Relaxed surfaces of BiRu2O7 (I212121)

Miller indices refer to the conventional cell with roughly a = 7.2 Å, b = 7.3 Å, c = 10.2 Å. A slab's termination, or an adsorbate's site, needn't be the most stable one. Unless it was free, the lattice is the bulk crystal's, which may come from another functional.

A (010) slab (8 Bi, 56 O and 16 Ru atoms), relaxed in r2SCAN with the first 30 atoms held:
80
Lattice="7.1607 0 0 0 10.1811 0 0 0 28.9516" pbc="T T F"
O 4.946 1.295 12.212
O 5.795 8.886 12.212
O 2.199 1.237 12.319
O 1.382 8.944 12.319
Ru 3.644 2.545 12.664
Ru 7.097 7.636 12.664
O 2.199 3.854 13.01
O 1.382 6.327 13.01
O 4.946 3.795 13.117
O 5.795 6.386 13.117
Bi 1.79 0 14.106
Ru 5.37 5.091 14.404
O 0 1.022 14.476
O 3.58 1.787 14.476
O 0 4.549 14.476
Ru 1.79 5.091 14.547
O 3.58 5.633 14.476
O 0 8.394 14.476
O 3.58 9.159 14.476
Bi 5.37 0 14.846
O 2.214 3.795 15.835
O 1.366 6.386 15.835
O 4.962 3.854 15.942
O 5.779 6.327 15.942
Ru 3.517 2.545 16.287
Ru 0.063 7.636 16.287
O 4.962 1.237 16.633
O 5.779 8.944 16.633
O 2.214 1.295 16.74
O 1.366 8.886 16.74
O 3.636 5.809 6.638
O 3.735 2.031 7.259
O 6.743 8.636 7.321
Bi 4.886 9.682 7.84
O 1.411 6.565 8.036
Ru 2.969 5.549 8.156
O 2.094 3.965 8.543
O 4.458 4.218 8.722
O 6.068 6.302 8.732
Ru 3.473 2.513 8.901
Ru 0.068 7.683 8.855
O 5 1.144 9.264
O 2.223 1.36 9.465
O 3.455 6.506 9.538
O 1.316 8.921 9.471
O 5.669 8.784 9.558
Bi 5.398 5.216 10.553
O 7.038 3.995 10.823
O 0.096 6.898 10.843
O 3.559 9.649 10.803
Ru 1.752 10.178 10.8
O 7.147 0.549 10.861
O 3.572 3.217 10.869
Ru 5.362 0.005 10.962
Bi 1.643 4.981 11.214
Bi 5.224 5.203 17.738
Ru 1.782 10.175 17.989
O 3.674 3.284 18.111
O 3.458 6.189 18.131
O 7.152 6.965 18.081
O 3.567 9.632 18.091
Ru 5.333 0.003 18.152
O 7.14 0.531 18.151
Bi 1.817 4.968 18.403
O 2.087 1.401 19.388
O 7.03 3.682 19.41
O 4.897 1.259 19.478
O 5.801 8.816 19.487
O 1.419 9.039 19.691
Ru 3.647 2.502 20.09
Ru 7.055 7.67 20.054
O 2.482 3.881 20.223
O 0.877 5.967 20.233
O 5.673 6.218 20.41
Ru 6.546 4.634 20.796
O 4.989 3.617 20.915
Bi 1.303 0.509 21.109
O 3.159 1.546 21.626
O 0.15 8.155 21.695
O 0.05 4.376 22.315
